Relaxed structures from a DFT study of Al on W's site paired with one W vacancy in Al5W (P6322)

They can include metastable forms and reference structures, such as a clean host or a free molecule. Learned potentials proposed many of the starting structures, and made any amorphous part.

A periodic cell (Al181W34), relaxed in r2SCAN:
215
Lattice="7.3038 -12.6506 0 -7.3038 -12.6506 0 0 0 -17.6674" pbc="T T T"
Al -1.649 -16.875 -17.664
Al 3.228 -16.868 -17.66
Al -4.057 -15.443 -17.664
Al 0.821 -15.447 -17.663
Al 0.794 -12.655 -17.658
Al 5.665 -12.65 -17.663
Al -6.483 -11.227 -17.665
Al -1.619 -11.227 -17.654
Al -1.617 -5.642 -17.663
Al 3.248 -5.637 -17.663
W 0.003 -22.49 -15.458
Al -2.433 -21.077 -15.477
Al 2.428 -21.083 -15.472
Al -0.001 -19.68 -15.465
W -2.439 -18.274 -15.459
W 2.435 -18.27 -15.456
Al 0.001 -16.873 -15.475
Al -2.444 -15.468 -15.473
Al 2.433 -15.456 -15.462
W -4.872 -14.055 -15.461
W -0.005 -14.07 -15.477
W 4.871 -14.058 -15.463
Al -7.298 -12.653 -15.465
Al -2.441 -12.656 -15.487
Al 2.443 -12.651 -15.489
Al -4.865 -11.241 -15.463
Al 4.878 -11.246 -15.474
W -2.446 -9.827 -15.468
W 2.45 -9.837 -15.478
Al -0.002 -8.428 -15.488
Al -2.436 -7.021 -15.467
Al 2.432 -7.038 -15.463
W -0.004 -5.625 -15.46
Al -2.433 -4.213 -15.462
Al 2.425 -4.221 -15.466
Al -0.003 -2.812 -15.463
Al 0.002 -11.244 -15.433
Al -0.803 -23.881 -13.261
Al -0.789 -21.087 -13.256
Al 1.61 -19.656 -13.256
Al -0.828 -18.292 -13.263
Al 4.049 -18.277 -13.253
Al -3.242 -16.877 -13.263
Al 1.641 -16.863 -13.264
Al -0.835 -15.467 -13.288
Al 4.048 -15.44 -13.263
Al -3.276 -14.101 -13.279
Al 1.592 -14.046 -13.254
Al -0.786 -12.684 -13.289
Al 4.112 -12.655 -13.28
Al -5.651 -12.645 -13.262
Al -3.227 -11.222 -13.252
Al 1.647 -11.212 -13.288
Al -5.683 -9.851 -13.253
Al 4.076 -9.852 -13.284
Al -0.848 -9.838 -13.283
Al 1.635 -8.464 -13.252
Al -3.246 -8.411 -13.274
Al -0.831 -6.99 -13.263
Al 4.045 -7.017 -13.261
Al 1.607 -5.651 -13.263
Al -0.791 -4.209 -13.256
Al 1.603 -2.801 -13.261
Al -0.809 -1.423 -13.26
Al -2.429 -21.065 -11.06
W -0.005 -19.672 -11.051
Al -2.438 -18.259 -11.058
Al 2.444 -18.278 -11.053
Al 0.003 -16.877 -11.078
W -2.45 -15.457 -11.08
W 2.45 -15.476 -11.079
Al -4.889 -14.053 -11.052
Al 4.88 -14.074 -11.055
Al -7.299 -12.646 -11.054
W 4.88 -11.253 -11.086
W -4.867 -11.241 -11.053
Al 0.007 -11.232 -11.085
W -2.423 -7.043 -11.052
W 2.436 -7.014 -11.065
Al 2.427 -4.216 -11.06
Al -0.007 -22.49 -11.047
Al 2.417 -21.078 -11.045
Al 0.005 -14.133 -11.039
Al -2.516 -12.691 -11.049
Al 2.525 -12.693 -11.046
Al -2.502 -9.809 -11.039
Al 2.509 -9.788 -11.013
Al 0.017 -8.359 -11.017
Al 0.008 -5.618 -11.039
Al -2.424 -4.225 -11.049
W -0.002 -2.807 -11.029
Al -1.601 -19.621 -8.851
Al -4.037 -18.263 -8.854
Al 0.842 -18.301 -8.857
Al 3.253 -16.885 -8.858
Al 0.87 -15.453 -8.859
Al -4.059 -15.437 -8.856
Al -1.607 -14.062 -8.891
Al 5.657 -12.662 -8.854
Al 3.279 -11.189 -8.868
Al 0.799 -23.875 -8.839
Al 0.774 -21.092 -8.844
Al -1.62 -16.817 -8.848
Al 3.233 -14.101 -8.822
Al 0.855 -12.657 -8.823
Al -4.1 -12.622 -8.819
Al -1.616 -11.251 -8.781
Al -4.069 -9.864 -8.817
Al 5.64 -9.851 -8.84
Al -1.646 -8.463 -8.844
Al 3.218 -8.402 -8.808
Al 0.866 -7.055 -8.789
Al -4.043 -7.028 -8.833
Al -1.599 -5.666 -8.831
Al 0.79 -4.228 -8.82
Al -1.616 -2.803 -8.816
Al 0.814 -1.421 -8.815
Al 0.897 -9.875 -8.711
W 0.021 -11.391 -6.676
W -0.024 -22.483 -6.63
Al -2.398 -21.055 -6.614
Al 2.422 -21.069 -6.611
Al -0.001 -19.687 -6.623
W -2.421 -18.252 -6.633
W 2.419 -18.247 -6.632
Al -0.004 -16.953 -6.605
Al -2.471 -15.478 -6.628
Al 2.483 -15.479 -6.607
Al 0.01 -14.083 -6.604
W 4.846 -14.052 -6.619
W -4.842 -14.046 -6.626
Al -2.459 -12.57 -6.579
Al 2.459 -12.552 -6.613
Al 7.296 -12.649 -6.621
Al 4.898 -11.254 -6.634
Al -4.89 -11.227 -6.614
W -2.494 -9.81 -6.604
Al -0.02 -8.527 -6.597
Al -2.433 -7.04 -6.623
Al 2.436 -6.988 -6.612
W -0.002 -5.642 -6.616
Al -2.427 -4.225 -6.62
Al 2.429 -4.214 -6.62
Al -0.002 -2.81 -6.62
Al 1.556 -11.221 -4.472
Al -0.762 -9.927 -4.462
Al -0.818 -23.871 -4.397
Al 1.61 -22.488 -4.413
Al -0.784 -21.097 -4.394
Al 1.612 -19.646 -4.404
Al -0.856 -18.322 -4.393
Al 4.045 -18.288 -4.415
Al -3.239 -16.882 -4.396
Al 1.631 -16.855 -4.396
Al -5.683 -15.432 -4.422
Al -0.844 -15.434 -4.366
Al 4.07 -15.448 -4.388
Al -3.206 -14.063 -4.41
Al 1.632 -14.112 -4.352
Al 6.47 -14.06 -4.424
Al -5.662 -12.644 -4.413
Al -0.76 -12.62 -4.381
Al 4.053 -12.593 -4.412
Al -3.289 -11.197 -4.382
Al 3.989 -9.905 -4.439
Al -3.208 -8.43 -4.404
Al 1.683 -8.443 -4.421
Al 4.012 -7.058 -4.426
Al -0.83 -7.042 -4.418
Al 1.6 -5.636 -4.396
Al -0.793 -4.222 -4.421
Al 2.422 -9.854 -2.262
Al 0.003 -22.485 -2.202
W -0.009 -19.676 -2.203
Al -2.451 -18.285 -2.202
Al 2.435 -18.27 -2.205
Al -0.011 -16.869 -2.178
W -2.452 -15.48 -2.18
W 2.448 -15.473 -2.175
Al -4.865 -14.052 -2.207
Al -0.003 -14.05 -2.219
Al 4.863 -14.038 -2.2
Al -7.302 -12.647 -2.202
Al -2.432 -12.642 -2.195
Al 2.421 -12.632 -2.209
W -4.876 -11.238 -2.199
W 4.892 -11.244 -2.18
Al -2.418 -9.836 -2.213
Al -4.868 -8.429 -2.207
Al 0.005 -8.447 -2.222
Al 4.852 -8.45 -2.203
W -2.438 -7.027 -2.2
W 2.428 -7.01 -2.186
Al -0.013 -5.63 -2.203
Al -2.435 -4.222 -2.197
Al 2.424 -4.213 -2.196
W -0.008 -2.806 -2.22
W -0.018 -11.243 -2.134
Al -1.61 -22.501 0.001
Al 0.79 -21.084 -0.005
Al -1.622 -19.662 -0.006
Al 3.255 -19.661 0
Al 0.826 -18.293 -0.002
Al 5.686 -15.442 -0.003
Al -1.613 -14.073 -0.005
Al 3.257 -14.066 -0.001
Al -4.082 -12.651 -0.001
Al 3.251 -11.225 -0.013
Al -4.048 -9.851 -0.005
Al 0.826 -9.852 0.002
Al -1.639 -8.44 -0.01
Al 3.224 -8.437 -0.009
Al 0.816 -7.013 -0.001
Al 0.783 -4.217 -0.001
Al 0.819 -1.424 -0.001

A periodic cell (Al181W34), relaxed in r2SCAN:
215
Lattice="7.3038 -12.6506 0 -7.3038 -12.6506 0 0 0 -17.6674" pbc="T T T"
Al 3.255 -19.658 -17.663
Al -4.047 -18.289 -17.665
Al -1.645 -16.869 -17.665
Al 3.232 -16.866 -17.661
Al 3.262 -14.074 -17.66
Al 0.792 -12.653 -17.655
Al 5.666 -12.647 -17.664
Al -6.482 -11.229 -17.664
Al -1.619 -11.229 -17.662
Al 0.826 -9.852 -17.652
Al -1.607 -5.638 -17.663
Al -1.606 -2.791 -17.665
W 0.003 -22.49 -15.458
Al -2.428 -21.077 -15.473
Al 2.429 -21.085 -15.474
Al 0.001 -19.677 -15.465
W -2.437 -18.273 -15.458
W 2.435 -18.269 -15.46
Al 0.003 -16.871 -15.476
Al 4.871 -16.859 -15.466
Al -2.443 -15.465 -15.474
Al 2.428 -15.456 -15.462
W -4.872 -14.057 -15.464
W -0.006 -14.069 -15.477
W 4.872 -14.052 -15.462
Al -7.297 -12.653 -15.465
Al -2.442 -12.656 -15.489
Al 2.442 -12.651 -15.484
Al -4.862 -11.244 -15.463
Al 4.881 -11.245 -15.468
W -2.445 -9.827 -15.479
W 2.45 -9.835 -15.465
Al -0.003 -8.424 -15.489
Al -2.437 -7.02 -15.474
Al 2.435 -7.03 -15.462
W 0.003 -5.619 -15.463
Al 2.43 -4.218 -15.465
Al 0.004 -2.808 -15.464
Al -0.004 -11.246 -15.433
Al -0.807 -23.883 -13.255
Al -0.784 -21.085 -13.255
Al 1.615 -19.656 -13.26
Al -0.827 -18.293 -13.258
Al 4.045 -18.272 -13.263
Al -3.24 -16.877 -13.259
Al 1.639 -16.863 -13.263
Al -0.837 -15.469 -13.287
Al 4.041 -15.432 -13.265
Al -3.278 -14.094 -13.274
Al 1.585 -14.053 -13.255
Al -5.655 -12.65 -13.262
Al -0.802 -12.686 -13.289
Al 4.109 -12.649 -13.271
Al -3.224 -11.223 -13.252
Al 1.638 -11.212 -13.284
Al -5.685 -9.858 -13.261
Al -0.857 -9.842 -13.294
Al 4.08 -9.849 -13.276
Al 1.634 -8.457 -13.256
Al -3.24 -8.415 -13.284
Al -0.84 -6.976 -13.283
Al 4.047 -7.017 -13.255
Al 1.612 -5.647 -13.261
Al -0.793 -4.201 -13.264
Al 1.608 -2.8 -13.257
Al -0.811 -1.425 -13.26
Al -0.008 -22.494 -11.052
Al 2.426 -21.086 -11.072
W 0.004 -19.675 -11.051
Al 2.445 -18.278 -11.057
Al 0.005 -16.881 -11.071
W -2.448 -15.458 -11.078
W 2.444 -15.471 -11.073
Al 2.504 -12.695 -11.051
Al 7.29 -12.651 -11.051
W -4.887 -11.252 -11.065
Al -0.006 -11.247 -11.098
W 4.857 -11.241 -11.058
Al 0 -8.338 -11.067
W -2.426 -7.022 -11.079
W 2.438 -7.031 -11.054
Al 0.008 -5.602 -11.055
Al -2.432 -4.211 -11.064
Al -2.419 -21.069 -11.049
Al -2.434 -18.264 -11.048
Al -0.011 -14.137 -11.029
Al 4.874 -14.066 -11.047
Al -4.889 -14.047 -11.047
Al -2.53 -12.691 -11.029
Al -2.503 -9.817 -11.025
Al 2.496 -9.793 -11.044
Al 2.432 -4.219 -11.049
W -0.001 -2.81 -11.032
Al 0.8 -23.895 -8.854
Al 0.771 -21.099 -8.857
Al 0.846 -18.318 -8.854
Al 3.243 -16.888 -8.858
Al 0.856 -15.453 -8.854
Al 3.24 -11.203 -8.861
Al -1.64 -8.444 -8.897
Al -1.604 -5.639 -8.859
Al -1.613 -19.634 -8.844
Al -4.038 -18.268 -8.841
Al -1.63 -16.815 -8.845
Al -4.067 -15.427 -8.849
Al 5.676 -15.441 -8.822
Al -1.65 -14.053 -8.849
Al 3.211 -14.092 -8.816
Al 0.798 -12.669 -8.826
Al -4.073 -12.634 -8.761
Al 5.632 -12.646 -8.835
Al -4.07 -9.906 -8.841
Al 0.804 -9.819 -8.819
Al 5.679 -9.849 -8.837
Al 3.228 -8.407 -8.816
Al -4.022 -7.057 -8.846
Al 0.854 -6.994 -8.83
Al 0.793 -4.207 -8.818
Al 0.799 -1.415 -8.826
Al -1.631 -11.304 -8.742
W 0.04 -11.233 -6.684
W 0.03 -22.493 -6.633
Al -2.415 -21.076 -6.611
Al 2.374 -21.054 -6.609
Al -0.005 -19.681 -6.624
W 2.433 -18.279 -6.631
W -2.419 -18.238 -6.629
Al -0.01 -16.934 -6.613
Al 2.472 -15.487 -6.608
Al -2.501 -15.432 -6.636
W -4.935 -14.093 -6.623
Al -0.043 -13.999 -6.594
W 4.833 -14.05 -6.616
Al 7.284 -12.66 -6.622
Al 2.459 -12.598 -6.59
Al -4.89 -11.322 -6.607
Al 4.87 -11.23 -6.62
Al -2.405 -9.913 -6.602
W 2.452 -9.821 -6.606
Al 0.066 -8.441 -6.608
Al -2.431 -7.005 -6.631
Al 2.455 -7.018 -6.617
W -0.012 -5.658 -6.626
Al -2.427 -4.221 -6.621
Al 2.422 -4.219 -6.622
Al -0.003 -2.813 -6.621
Al -3.206 -14.038 -4.484
Al -0.809 -12.556 -4.461
Al -0.811 -23.877 -4.411
Al -0.768 -21.096 -4.403
Al -3.241 -19.663 -4.413
Al 1.606 -19.627 -4.396
Al -0.843 -18.296 -4.392
Al 4.047 -18.286 -4.4
Al -3.235 -16.863 -4.403
Al 1.628 -16.841 -4.405
Al -5.683 -15.455 -4.415
Al 4.069 -15.45 -4.388
Al -0.855 -15.399 -4.385
Al 1.632 -14.098 -4.357
Al -5.668 -12.678 -4.4
Al 4.08 -12.632 -4.394
Al -3.287 -11.273 -4.405
Al 1.57 -11.271 -4.408
Al -5.658 -9.869 -4.408
Al -0.785 -9.91 -4.399
Al 4.043 -9.874 -4.403
Al -3.189 -8.438 -4.374
Al 1.682 -8.421 -4.383
Al -0.839 -7.071 -4.412
Al 1.613 -5.651 -4.41
Al -0.787 -4.242 -4.419
Al -0.82 -1.425 -4.424
Al 0.01 -22.49 -2.207
Al -2.426 -21.084 -2.205
W 0.009 -19.673 -2.204
Al -2.436 -18.274 -2.203
Al 2.437 -18.262 -2.2
Al -0.004 -16.85 -2.183
W -2.445 -15.474 -2.192
W 2.452 -15.466 -2.181
Al -4.843 -14.061 -2.212
Al -0.009 -14.024 -2.242
Al 4.877 -14.047 -2.197
Al -2.425 -12.654 -2.219
Al 2.435 -12.645 -2.182
W -4.881 -11.252 -2.186
W 4.88 -11.237 -2.194
Al -2.425 -9.856 -2.236
Al 2.436 -9.848 -2.206
Al -4.859 -8.43 -2.185
Al 0.005 -8.445 -2.194
W -2.44 -7.011 -2.183
W 2.446 -7.027 -2.198
Al 0 -5.633 -2.206
Al -2.425 -4.218 -2.191
Al 2.433 -4.223 -2.203
W 0.004 -2.809 -2.219
Al 0.001 0.001 -2.202
W 0.015 -11.235 -2.133
Al -1.605 -22.502 0
Al 0.792 -21.085 -0.003
Al -1.611 -19.655 -0.005
Al 0.828 -18.285 -0.004
Al -4.051 -15.445 0
Al 0.82 -15.437 -0.003
Al -6.475 -14.072 -0.007
Al -1.611 -14.069 -0.012
Al -4.074 -12.655 -0.004
Al 3.258 -11.223 0
Al -4.045 -9.857 -0.002
Al -1.644 -8.44 -0.01
Al 3.235 -8.433 -0.002
Al 0.824 -7.009 -0.002
Al 0.792 -4.215 -0.003

A periodic cell (Al181W34), relaxed in r2SCAN:
215
Lattice="7.3038 -12.6506 0 -7.3038 -12.6506 0 0 0 -17.6674" pbc="T T T"
Al 0.817 -23.879 -17.658
Al -1.61 -22.504 -17.665
Al -1.643 -16.873 -17.661
Al 3.234 -16.864 -17.66
Al -4.053 -15.447 -17.662
Al 3.259 -14.068 -17.664
Al -4.079 -12.655 -17.662
Al 0.795 -12.655 -17.659
Al 5.661 -12.646 -17.659
Al -1.619 -11.227 -17.659
Al 0.826 -9.85 -17.654
Al -4.047 -7.007 -17.662
Al -1.608 -5.636 -17.665
Al 3.257 -5.641 -17.665
W 0.001 -22.492 -15.454
Al -2.431 -21.08 -15.469
Al 2.429 -21.083 -15.473
Al 0 -19.68 -15.462
W -2.437 -18.276 -15.456
W 2.438 -18.27 -15.457
Al 0.005 -16.874 -15.475
Al 4.872 -16.858 -15.462
Al -2.442 -15.468 -15.473
Al 2.43 -15.455 -15.462
W -4.871 -14.056 -15.457
W -0.007 -14.073 -15.486
W 4.867 -14.05 -15.458
Al -7.3 -12.653 -15.46
Al -2.441 -12.657 -15.492
Al 2.438 -12.65 -15.485
Al -4.865 -11.242 -15.46
Al 4.876 -11.243 -15.464
W -2.449 -9.824 -15.488
W 2.445 -9.837 -15.461
Al -0.005 -8.423 -15.49
Al -2.436 -7.018 -15.472
Al 2.434 -7.034 -15.461
W 0.002 -5.621 -15.461
Al 2.429 -4.221 -15.464
Al 0 -2.81 -15.461
Al -0.005 -11.246 -15.442
Al -0.812 -23.882 -13.251
Al -0.785 -21.084 -13.253
Al 1.617 -19.65 -13.259
Al -0.827 -18.293 -13.258
Al 4.049 -18.271 -13.262
Al -3.239 -16.882 -13.261
Al 1.641 -16.857 -13.263
Al -0.833 -15.464 -13.289
Al 4.043 -15.431 -13.261
Al -3.275 -14.098 -13.275
Al 1.584 -14.048 -13.257
Al -0.795 -12.682 -13.308
Al 4.103 -12.65 -13.266
Al -5.655 -12.649 -13.256
Al -3.222 -11.216 -13.263
Al 1.621 -11.213 -13.279
Al -5.684 -9.857 -13.258
Al -0.861 -9.842 -13.307
Al 4.069 -9.849 -13.266
Al -3.232 -8.416 -13.279
Al -0.834 -6.981 -13.276
Al 4.046 -7.021 -13.252
Al 1.612 -5.652 -13.262
Al -0.793 -4.205 -13.258
Al 1.606 -2.807 -13.258
Al -0.812 -1.427 -13.257
Al 1.629 -8.459 -13.25
Al -0.004 -22.49 -11.053
Al 2.43 -21.071 -11.074
W 0.008 -19.672 -11.05
Al 2.448 -18.267 -11.059
Al 0.006 -16.878 -11.073
W -2.447 -15.475 -11.089
W 2.444 -15.46 -11.067
Al -4.889 -14.069 -11.056
Al -2.511 -12.692 -11.06
Al 7.296 -12.652 -11.05
W -4.861 -11.254 -11.06
Al -0.024 -11.238 -11.071
W 4.854 -11.242 -11.053
W -2.421 -7.005 -11.082
Al -2.426 -4.21 -11.058
Al 2.431 -4.232 -11.056
Al -2.422 -21.07 -11.041
Al -2.432 -18.267 -11.047
Al -0.008 -14.124 -11.041
Al 4.873 -14.062 -11.042
Al 2.502 -12.69 -11.04
Al -2.491 -9.815 -11.031
Al 2.484 -9.793 -11.028
Al 0.003 -8.353 -11.037
W 2.435 -7.035 -11.049
Al 0.013 -5.611 -11.048
W 0.003 -2.809 -11.027
Al 0.798 -23.885 -8.86
Al 0.791 -21.098 -8.863
Al 0.851 -18.315 -8.855
Al 3.25 -16.881 -8.855
Al -1.625 -16.816 -8.851
Al -4.061 -15.445 -8.86
Al 0.85 -15.448 -8.859
Al -1.619 -14.038 -8.896
Al -4.079 -12.641 -8.855
Al 3.239 -11.194 -8.851
Al -4.039 -9.885 -8.877
Al -1.648 -8.49 -8.895
Al -4.014 -7.044 -8.85
Al -1.598 -5.656 -8.855
Al -1.61 -19.638 -8.844
Al -4.039 -18.278 -8.836
Al 5.681 -15.438 -8.82
Al -6.479 -14.065 -8.82
Al 3.204 -14.073 -8.804
Al 0.75 -12.623 -8.834
Al 5.637 -12.644 -8.83
Al 0.75 -9.914 -8.753
Al 5.683 -9.843 -8.833
Al 3.216 -8.418 -8.813
Al 0.843 -7.034 -8.809
Al 0.793 -4.219 -8.816
Al -2.455 -12.634 -6.678
W -0.147 -11.347 -6.674
Al -2.426 -9.89 -6.702
W 0.043 -22.488 -6.633
Al -2.413 -21.073 -6.614
Al 2.385 -21.035 -6.611
Al 0.001 -19.682 -6.625
W 2.439 -18.269 -6.63
W -2.41 -18.237 -6.63
Al 0.009 -16.946 -6.616
Al -2.472 -15.479 -6.628
Al 2.479 -15.484 -6.609
Al -0.008 -14.06 -6.605
W -4.847 -14.042 -6.617
W 4.841 -14.044 -6.616
Al 7.297 -12.653 -6.623
Al 2.418 -12.54 -6.626
Al -4.906 -11.268 -6.619
Al 4.874 -11.225 -6.624
W 2.505 -9.795 -6.598
Al 0.087 -8.515 -6.577
Al -2.423 -7.003 -6.636
Al 2.456 -7.024 -6.613
W -0.002 -5.654 -6.623
Al -2.421 -4.22 -6.623
Al 2.432 -4.217 -6.62
Al 0.002 -2.808 -6.621
Al 1.516 -11.256 -4.47
Al -0.814 -23.875 -4.415
Al -0.774 -21.092 -4.404
Al -3.238 -19.665 -4.416
Al 1.613 -19.625 -4.396
Al -0.837 -18.297 -4.389
Al -3.233 -16.874 -4.393
Al 1.635 -16.84 -4.404
Al -5.677 -15.443 -4.421
Al -0.845 -15.411 -4.369
Al 4.07 -15.445 -4.392
Al -3.209 -14.067 -4.405
Al 1.63 -14.096 -4.364
Al 6.477 -14.07 -4.423
Al -5.676 -12.664 -4.389
Al -0.809 -12.589 -4.399
Al 4.055 -12.618 -4.416
Al -5.668 -9.854 -4.399
Al -0.81 -9.927 -4.405
Al 4.045 -9.871 -4.401
Al -3.187 -8.441 -4.393
Al 1.686 -8.425 -4.387
Al -0.833 -7.07 -4.422
Al -3.253 -5.633 -4.404
Al 1.616 -5.648 -4.412
Al -0.782 -4.236 -4.421
Al -3.304 -11.223 -4.35
Al 0.005 -22.49 -2.204
Al -2.429 -21.087 -2.207
W 0.01 -19.673 -2.204
Al -2.435 -18.279 -2.2
Al 2.442 -18.261 -2.199
Al -0.001 -16.857 -2.177
W -2.444 -15.483 -2.175
W 2.454 -15.466 -2.182
Al -4.856 -14.061 -2.196
Al -0.002 -14.036 -2.229
Al 4.87 -14.041 -2.201
Al -2.43 -12.646 -2.189
Al 2.429 -12.635 -2.207
Al 7.298 -12.647 -2.195
W -4.891 -11.25 -2.171
W 4.876 -11.24 -2.197
Al 2.431 -9.856 -2.214
Al -2.424 -9.84 -2.229
Al -4.857 -8.428 -2.185
Al 0.007 -8.448 -2.199
W -2.438 -7.012 -2.188
W 2.443 -7.029 -2.201
Al -0.001 -5.634 -2.209
Al -2.424 -4.215 -2.193
Al 2.433 -4.223 -2.2
W 0.007 -2.808 -2.22
W 0.014 -11.233 -2.129
Al 0.792 -21.088 -0.003
Al -1.611 -19.66 -0.003
Al 0.83 -18.289 0
Al 0.823 -15.443 -0.001
Al -6.48 -14.073 0.001
Al -1.611 -14.072 -0.008
Al 3.253 -11.224 -0.002
Al -4.049 -9.855 0.001
Al -1.641 -8.434 -0.01
Al 3.231 -8.437 -0.003
Al 0.823 -7.008 -0.003
Al 0.789 -4.215 -0.001
Al -1.61 -2.788 0

A periodic cell (Al181W34), relaxed in r2SCAN:
215
Lattice="7.3038 -12.6506 0 -7.3038 -12.6506 0 0 0 -17.6674" pbc="T T T"
Al -1.645 -16.871 -17.664
Al 3.229 -16.868 -17.663
Al 3.26 -14.076 -17.664
Al 0.789 -4.218 -17.665
Al 0.823 -1.425 -17.665
W 0.001 -22.493 -15.457
Al -2.432 -21.082 -15.469
Al 2.428 -21.083 -15.472
Al -0.002 -19.681 -15.461
W -2.437 -18.275 -15.458
W 2.433 -18.271 -15.459
Al 0.003 -16.875 -15.471
Al 4.869 -16.863 -15.462
Al -2.439 -15.467 -15.471
Al 2.429 -15.457 -15.461
W -4.866 -14.054 -15.459
W -0.004 -14.066 -15.485
W 4.869 -14.054 -15.462
Al -7.299 -12.651 -15.459
Al -2.434 -12.652 -15.489
Al 2.439 -12.648 -15.488
Al -4.866 -11.244 -15.46
Al 4.878 -11.246 -15.468
W -2.445 -9.829 -15.479
W 2.452 -9.837 -15.486
Al -0.003 -8.431 -15.489
Al -2.436 -7.021 -15.473
Al 2.436 -7.035 -15.463
W -0.001 -5.628 -15.458
Al 2.43 -4.223 -15.462
Al 0 -2.811 -15.46
Al 0 -11.242 -15.45
Al 1.608 -19.661 -13.256
Al -0.833 -18.295 -13.255
Al 4.043 -18.278 -13.258
Al -3.238 -16.88 -13.256
Al 1.64 -16.861 -13.26
Al -0.832 -15.459 -13.279
Al 4.041 -15.434 -13.258
Al -3.272 -14.102 -13.275
Al 1.588 -14.046 -13.257
Al -5.657 -12.65 -13.251
Al -0.773 -12.664 -13.296
Al 4.101 -12.652 -13.268
Al -3.225 -11.22 -13.255
Al 1.623 -11.204 -13.3
Al 4.059 -9.854 -13.266
Al -0.845 -9.847 -13.295
Al 1.623 -8.463 -13.261
Al -3.244 -8.414 -13.278
Al -0.836 -6.996 -13.261
Al 1.607 -5.654 -13.256
Al -0.796 -4.209 -13.259
Al 1.603 -2.806 -13.258
Al -0.814 -1.425 -13.256
Al -0.817 -23.882 -13.248
Al -0.795 -21.091 -13.247
Al -5.687 -9.859 -13.249
Al 4.04 -7.022 -13.248
Al 2.438 -18.282 -11.055
Al 0 -16.889 -11.065
W -2.447 -15.46 -11.071
W 2.437 -15.459 -11.062
Al -4.896 -14.066 -11.05
Al -2.515 -12.703 -11.062
Al 2.473 -9.791 -11.05
W -2.441 -7.031 -11.064
Al -2.433 -4.214 -11.057
Al 2.428 -4.228 -11.05
Al -0.01 -22.495 -11.043
Al 2.42 -21.082 -11.046
W -0.004 -19.681 -11.047
Al -2.443 -18.273 -11.043
Al -0.003 -14.14 -11.04
Al 4.873 -14.063 -11.041
Al 2.496 -12.683 -11.044
Al 7.29 -12.651 -11.037
W -4.853 -11.251 -11.042
W 4.843 -11.252 -11.048
Al 0 -11.22 -11.028
Al -2.492 -9.795 -11.044
Al 0.004 -8.361 -11.004
Al 4.86 -8.429 -11.025
W 2.416 -7.047 -11.043
Al -0.007 -5.61 -11.045
W -0.005 -2.812 -11.038
Al 0.837 -18.325 -8.856
Al 3.244 -16.895 -8.861
Al -4.063 -15.439 -8.854
Al -1.606 -14.06 -8.872
Al 0.799 -23.881 -8.84
Al 0.787 -21.098 -8.84
Al -1.632 -19.66 -8.837
Al -1.627 -16.831 -8.84
Al 0.852 -15.464 -8.849
Al 5.683 -15.445 -8.825
Al 3.222 -14.085 -8.812
Al -4.126 -12.651 -8.829
Al 0.787 -12.618 -8.824
Al 5.608 -12.637 -8.828
Al -1.585 -11.258 -8.79
Al 3.152 -11.154 -8.833
Al -4.051 -9.864 -8.815
Al 5.662 -9.848 -8.837
Al -1.588 -8.485 -8.836
Al 3.114 -8.479 -8.807
Al -4.022 -7.037 -8.837
Al 0.81 -7.023 -8.824
Al -1.609 -5.655 -8.836
Al 3.253 -5.649 -8.832
Al 0.787 -4.223 -8.828
Al 0.798 -1.421 -8.825
Al 0.074 -11.083 -6.735
Al 0.062 -8.445 -6.695
W 0.005 -22.492 -6.627
Al -0.001 -19.696 -6.627
W -2.421 -18.256 -6.625
W 2.428 -18.267 -6.637
Al 0.002 -16.953 -6.625
Al -2.493 -15.495 -6.624
Al 2.503 -15.504 -6.615
W -4.854 -14.053 -6.625
Al 0.009 -14.057 -6.603
W 4.854 -14.055 -6.614
Al 7.297 -12.65 -6.626
Al -2.498 -12.606 -6.605
Al 2.513 -12.594 -6.603
Al -4.886 -11.239 -6.616
Al 4.881 -11.233 -6.622
W -2.431 -9.856 -6.609
Al -4.865 -8.43 -6.618
Al 4.868 -8.432 -6.63
Al -2.415 -7.046 -6.633
Al 2.439 -7.036 -6.622
W 0.003 -5.607 -6.614
Al -2.421 -4.229 -6.622
Al 2.426 -4.223 -6.625
Al 0.002 -2.807 -6.622
W 2.494 -9.845 -6.545
Al -0.807 -23.878 -4.409
Al 1.61 -22.497 -4.409
Al -0.791 -21.091 -4.41
Al 1.61 -19.648 -4.417
Al -0.838 -18.312 -4.397
Al -3.236 -16.886 -4.395
Al 1.635 -16.843 -4.412
Al -5.68 -15.443 -4.419
Al -0.839 -15.442 -4.376
Al 4.075 -15.444 -4.39
Al -3.22 -14.076 -4.415
Al 1.63 -14.086 -4.374
Al -5.649 -12.65 -4.415
Al -0.77 -12.608 -4.393
Al 4.106 -12.643 -4.396
Al 1.593 -11.252 -4.409
Al -3.265 -11.198 -4.396
Al 4.06 -9.86 -4.399
Al -0.81 -9.84 -4.416
Al -3.225 -8.427 -4.419
Al 1.644 -8.435 -4.409
Al -0.815 -7.028 -4.44
Al 4.048 -7.025 -4.421
Al -3.252 -5.64 -4.426
Al 1.618 -5.643 -4.416
Al -0.784 -4.217 -4.414
Al -0.807 -1.422 -4.416
Al 0.004 -22.49 -2.207
Al -2.429 -21.084 -2.209
W 0.005 -19.675 -2.205
Al -2.437 -18.28 -2.2
Al 2.44 -18.267 -2.21
Al 0.001 -16.869 -2.182
W -2.442 -15.468 -2.191
W 2.451 -15.464 -2.188
Al -4.864 -14.056 -2.208
Al 4.882 -14.054 -2.197
Al 0 -14.049 -2.226
Al -7.295 -12.65 -2.207
Al -2.431 -12.646 -2.192
Al 2.441 -12.65 -2.184
W -4.865 -11.246 -2.205
W -0.003 -11.232 -2.187
W 4.875 -11.248 -2.202
Al -2.432 -9.831 -2.205
Al 2.433 -9.842 -2.204
Al -4.867 -8.428 -2.209
Al 0.004 -8.428 -2.213
W -2.433 -7.023 -2.216
W 2.439 -7.027 -2.209
Al 0.001 -5.626 -2.21
Al -2.429 -4.223 -2.199
Al 2.43 -4.218 -2.199
W 0.006 -2.81 -2.209
Al -1.609 -22.505 -0.002
Al 0.791 -21.086 -0.004
Al -1.611 -19.661 -0.002
Al 0.83 -18.293 -0.002
Al -4.053 -15.446 0.002
Al 0.824 -15.442 -0.001
Al -1.612 -14.076 -0.006
Al -4.078 -12.651 -0.002
Al 5.669 -12.65 0.001
Al 0.789 -12.648 -0.002
Al -6.481 -11.228 -0.001
Al -1.613 -11.221 -0.002
Al 3.261 -11.225 -0.006
Al -4.05 -9.854 -0.005
Al 0.825 -9.854 -0.005
Al -1.643 -8.43 -0.012
Al 3.232 -8.431 -0.006
Al -4.046 -7.008 -0.004
Al 0.828 -7.011 -0.002
Al -1.61 -5.64 -0.001
Al 3.256 -5.64 0.001
Al -1.609 -2.795 0.002
